Relaxed structures: R-3m RbHoO2(10-14) on Fm-3m K2O(111)

4 cells of RbHoO2(10-14) on 6 of K2O(111), with [20-2-1] along [1-21]; the film is strained by +2.0% and −2.5% in the plane and +0.0% along its normal. The learned potential PET-MAD placed the film on the substrate, for up to three pairs of terminations. DFT then relaxed up to 6 Å on each side of the interface, with the rest of the substrate held and the rest of the film rigid, and the same atoms of each slab alone.

The interface (32 Ho, 60 K, 94 O and 32 Rb atoms), relaxed in r2SCAN+rVV10:
218
Lattice="0 7.7545 0 -13.4311 0 0 0 0 50.4" pbc="T T F"
K -11.191 1.284 6.551
K -6.714 1.284 6.551
K -2.237 1.284 6.551
K -13.43 5.161 6.551
K -8.953 5.161 6.551
K -4.475 5.161 6.551
O -8.954 2.579 7.598
O -4.477 2.579 7.598
O 0 2.579 7.598
O -11.192 6.456 7.598
O -6.715 6.456 7.598
O -2.238 6.456 7.598
K -11.19 3.873 8.505
K -6.713 3.873 8.505
K -2.235 3.873 8.505
K -13.428 7.75 8.505
K -8.951 7.75 8.505
K -4.474 7.75 8.505
K -8.957 2.581 10.33
K -4.479 2.581 10.33
K -0.002 2.581 10.33
K -11.195 6.459 10.33
K -6.718 6.459 10.33
K -2.241 6.459 10.33
O -11.19 3.875 11.244
O -6.713 3.875 11.244
O -2.236 3.875 11.244
O -13.428 7.752 11.244
O -8.951 7.752 11.244
O -4.474 7.752 11.244
K -11.193 1.292 12.14
K -6.716 1.292 12.14
K -2.239 1.292 12.14
K -8.954 5.17 12.14
K -4.477 5.17 12.14
K 0 5.17 12.14
K -8.954 0 13.967
K -4.477 0 13.967
K 0 0 13.967
K -11.193 3.877 13.967
K -6.716 3.877 13.967
K -2.239 3.877 13.967
O -11.193 1.292 14.881
O -6.716 1.292 14.881
O -2.239 1.292 14.881
O -8.954 5.17 14.881
O -4.477 5.17 14.881
O 0 5.17 14.881
K -8.954 2.585 15.795
K -4.477 2.585 15.795
K 0 2.585 15.795
K -11.193 6.462 15.795
K -6.716 6.462 15.795
K -2.239 6.462 15.795
K -11.193 1.292 17.623
K -6.716 1.292 17.623
K -2.239 1.292 17.623
K -8.954 5.17 17.623
K -4.477 5.17 17.623
K 0 5.17 17.623
O -8.931 2.577 18.549
O -0.008 2.571 18.523
O -11.192 6.48 18.523
O -6.719 6.457 18.543
O -2.234 6.471 18.523
O -4.491 2.585 18.56
K -11.177 3.899 19.385
K -2.273 3.893 19.434
K -13.422 7.724 19.449
K -4.478 7.752 19.444
K -6.695 3.896 19.485
K -8.961 7.731 19.458
K -13.424 2.586 21.181
K -8.955 2.562 21.257
K -11.193 6.451 21.311
K -6.705 6.516 21.303
K -2.247 6.498 21.273
K -4.481 2.535 21.351
O -11.188 3.867 22.018
O -2.258 3.905 22.119
O -8.961 7.698 22.242
O -4.464 7.692 22.192
O -0.001 7.7 22.242
O -6.693 3.923 22.272
K -11.229 1.452 22.994
K -2.154 1.466 23.024
K -8.894 5.125 23.041
K -0.066 5.107 23.038
K -4.478 5.158 23.012
K -6.76 1.458 23.091
Rb -13.113 7.443 25.224
Rb -9.691 7.425 25.222
Rb -3.071 7.335 25.298
O -4.704 2.154 25.405
Rb -6.363 7.278 25.407
O -8.054 2.113 25.464
O -1.344 2.078 25.511
O -11.414 2.049 25.56
Ho -6.393 3.546 25.661
Ho -2.996 3.518 25.723
Ho -13.081 3.465 25.847
Ho -9.76 3.483 25.809
O -8.105 5.073 25.839
O -4.683 5.089 25.828
O -11.431 5.025 25.878
O -1.297 5.049 25.85
O -9.736 3.672 27.946
O -6.38 3.689 27.863
O -3.019 3.68 27.894
O -13.095 3.671 27.971
Rb -1.35 1.233 28.128
Rb -8.049 1.255 28.104
Rb -4.702 1.273 28.073
Ho -8.057 5.227 28.122
Ho -4.7 5.214 28.119
Ho -1.343 5.242 28.125
Ho -11.414 5.253 28.132
Rb -11.411 1.218 28.154
O -13.097 6.713 28.382
O -9.73 6.712 28.377
O -6.375 6.709 28.351
O -3.027 6.71 28.359
O -11.415 5.288 30.423
O -8.057 5.288 30.423
O -4.7 5.288 30.423
O -1.342 5.288 30.423
Rb -13.094 2.928 30.667
Rb -9.736 2.928 30.667
Rb -6.379 2.928 30.667
Rb -3.021 2.928 30.667
Ho -13.094 6.805 30.666
Ho -9.736 6.805 30.666
Ho -6.378 6.805 30.666
Ho -3.021 6.805 30.666
O -11.415 0.567 30.91
O -8.057 0.567 30.91
O -4.7 0.567 30.91
O -1.342 0.567 30.91
O -13.094 6.882 32.965
O -9.736 6.882 32.965
O -6.378 6.882 32.965
O -3.021 6.882 32.965
Ho -11.415 0.644 33.209
Ho -8.057 0.644 33.209
Ho -4.699 0.644 33.209
Ho -1.342 0.644 33.209
Rb -11.415 4.522 33.209
Rb -8.058 4.522 33.209
Rb -4.7 4.522 33.209
Rb -1.342 4.522 33.209
O -13.094 2.161 33.452
O -9.736 2.161 33.452
O -6.379 2.161 33.452
O -3.021 2.161 33.452
O -11.415 0.721 35.507
O -8.057 0.721 35.507
O -4.7 0.721 35.507
O -1.342 0.721 35.507
Ho -13.094 2.238 35.751
Ho -9.736 2.238 35.751
Ho -6.378 2.238 35.751
Ho -3.021 2.238 35.751
Rb -13.094 6.116 35.751
Rb -9.736 6.116 35.751
Rb -6.379 6.116 35.751
Rb -3.021 6.116 35.751
O -11.415 3.755 35.994
O -8.057 3.755 35.994
O -4.7 3.755 35.994
O -1.342 3.755 35.994
O -13.094 2.315 38.049
O -9.736 2.315 38.049
O -6.378 2.315 38.049
O -3.021 2.315 38.049
Ho -11.415 3.832 38.293
Ho -8.057 3.832 38.293
Ho -4.699 3.832 38.293
Ho -1.342 3.832 38.293
Rb -11.415 7.71 38.293
Rb -8.058 7.71 38.293
Rb -4.7 7.71 38.293
Rb -1.342 7.71 38.293
O -13.094 5.349 38.536
O -9.736 5.349 38.536
O -6.379 5.349 38.536
O -3.021 5.349 38.536
O -11.417 3.919 40.615
O -8.059 3.919 40.615
O -4.701 3.919 40.615
O -1.343 3.919 40.615
Rb -13.091 1.646 40.872
Rb -9.734 1.646 40.872
Rb -6.376 1.646 40.872
Rb -3.018 1.646 40.872
Ho -13.095 5.41 40.882
Ho -9.737 5.41 40.882
Ho -6.38 5.41 40.882
Ho -3.022 5.41 40.882
O -11.417 6.976 41.069
O -8.059 6.976 41.069
O -4.701 6.976 41.069
O -1.344 6.976 41.069
O -13.097 5.592 43.168
O -9.739 5.592 43.168
O -6.381 5.592 43.168
O -3.023 5.592 43.168
Ho -11.418 7.18 43.259
Ho -8.06 7.18 43.259
Ho -4.702 7.18 43.259
Ho -1.345 7.18 43.259
O -13.098 0.849 43.513
O -9.74 0.849 43.513
O -6.383 0.849 43.513
O -3.025 0.849 43.513
Rb -11.408 3.258 43.79
Rb -8.05 3.258 43.79
Rb -4.692 3.258 43.79
Rb -1.334 3.258 43.79

The strained slab of R-3m RbHoO2(10-14) alone (32 Ho, 64 O and 32 Rb atoms), relaxed in r2SCAN+rVV10:
128
Lattice="0 7.7545 0 -13.4311 0 0 0 0 32" pbc="T T F"
Rb -13.09 7.397 6.8
Rb -9.733 7.4 6.803
Rb -6.375 7.398 6.799
Rb -3.017 7.399 6.801
O -11.412 2.091 7.035
O -8.055 2.092 7.034
O -4.697 2.091 7.034
O -1.339 2.091 7.034
Ho -13.091 3.499 7.293
Ho -9.733 3.5 7.293
Ho -6.376 3.499 7.293
Ho -3.018 3.5 7.293
O -11.412 5.067 7.372
O -8.054 5.067 7.372
O -4.697 5.067 7.372
O -1.339 5.067 7.372
O -13.091 3.692 9.445
O -9.733 3.692 9.444
O -6.375 3.692 9.445
O -3.018 3.692 9.444
Ho -11.412 5.251 9.641
Ho -8.054 5.251 9.641
Ho -4.697 5.251 9.641
Ho -1.339 5.251 9.641
Rb -11.412 1.264 9.655
Rb -8.054 1.263 9.654
Rb -4.696 1.263 9.654
Rb -1.338 1.263 9.655
O -13.091 6.731 9.882
O -9.733 6.731 9.882
O -6.375 6.731 9.882
O -3.018 6.731 9.882
O -11.412 5.308 11.944
O -8.054 5.308 11.944
O -4.697 5.308 11.944
O -1.339 5.308 11.944
Rb -13.091 2.947 12.188
Rb -9.733 2.947 12.188
Rb -6.376 2.947 12.188
Rb -3.018 2.947 12.188
Ho -13.091 6.825 12.188
Ho -9.733 6.825 12.188
Ho -6.375 6.825 12.188
Ho -3.018 6.825 12.188
O -11.412 0.587 12.431
O -8.054 0.587 12.431
O -4.697 0.587 12.431
O -1.339 0.587 12.431
O -13.091 6.902 14.486
O -9.733 6.902 14.486
O -6.375 6.902 14.486
O -3.018 6.902 14.486
Ho -11.412 0.664 14.73
Ho -8.054 0.664 14.73
Ho -4.696 0.664 14.73
Ho -1.339 0.664 14.73
Rb -11.412 4.542 14.73
Rb -8.055 4.542 14.73
Rb -4.697 4.542 14.73
Rb -1.339 4.542 14.73
O -13.091 2.181 14.974
O -9.733 2.181 14.974
O -6.376 2.181 14.974
O -3.018 2.181 14.974
O -11.412 0.741 17.029
O -8.054 0.741 17.029
O -4.697 0.741 17.029
O -1.339 0.741 17.029
Ho -13.091 2.258 17.272
Ho -9.733 2.258 17.272
Ho -6.375 2.258 17.272
Ho -3.018 2.258 17.272
Rb -13.091 6.136 17.273
Rb -9.733 6.136 17.273
Rb -6.376 6.136 17.273
Rb -3.018 6.136 17.273
O -11.412 3.775 17.516
O -8.054 3.775 17.516
O -4.697 3.775 17.516
O -1.339 3.775 17.516
O -13.091 2.335 19.571
O -9.733 2.335 19.571
O -6.375 2.335 19.571
O -3.018 2.335 19.571
Ho -11.412 3.852 19.814
Ho -8.054 3.852 19.814
Ho -4.696 3.852 19.814
Ho -1.339 3.852 19.814
Rb -11.412 7.73 19.815
Rb -8.055 7.73 19.815
Rb -4.697 7.73 19.815
Rb -1.339 7.73 19.815
O -13.091 5.369 20.058
O -9.733 5.369 20.058
O -6.376 5.369 20.058
O -3.018 5.369 20.058
O -11.414 3.939 22.137
O -8.056 3.939 22.137
O -4.698 3.939 22.137
O -1.34 3.939 22.137
Rb -13.088 1.666 22.393
Rb -9.731 1.666 22.393
Rb -6.373 1.666 22.393
Rb -3.015 1.666 22.393
Ho -13.092 5.429 22.404
Ho -9.734 5.429 22.404
Ho -6.377 5.429 22.404
Ho -3.019 5.429 22.404
O -11.414 6.995 22.59
O -8.056 6.995 22.59
O -4.698 6.995 22.59
O -1.341 6.995 22.59
O -13.094 5.612 24.689
O -9.736 5.612 24.689
O -6.378 5.612 24.689
O -3.02 5.612 24.689
Ho -11.415 7.2 24.781
Ho -8.057 7.2 24.781
Ho -4.699 7.2 24.781
Ho -1.341 7.2 24.781
O -13.095 0.869 25.035
O -9.737 0.869 25.035
O -6.38 0.869 25.035
O -3.022 0.869 25.035
Rb -11.405 3.278 25.311
Rb -8.047 3.278 25.311
Rb -4.689 3.278 25.311
Rb -1.331 3.278 25.311
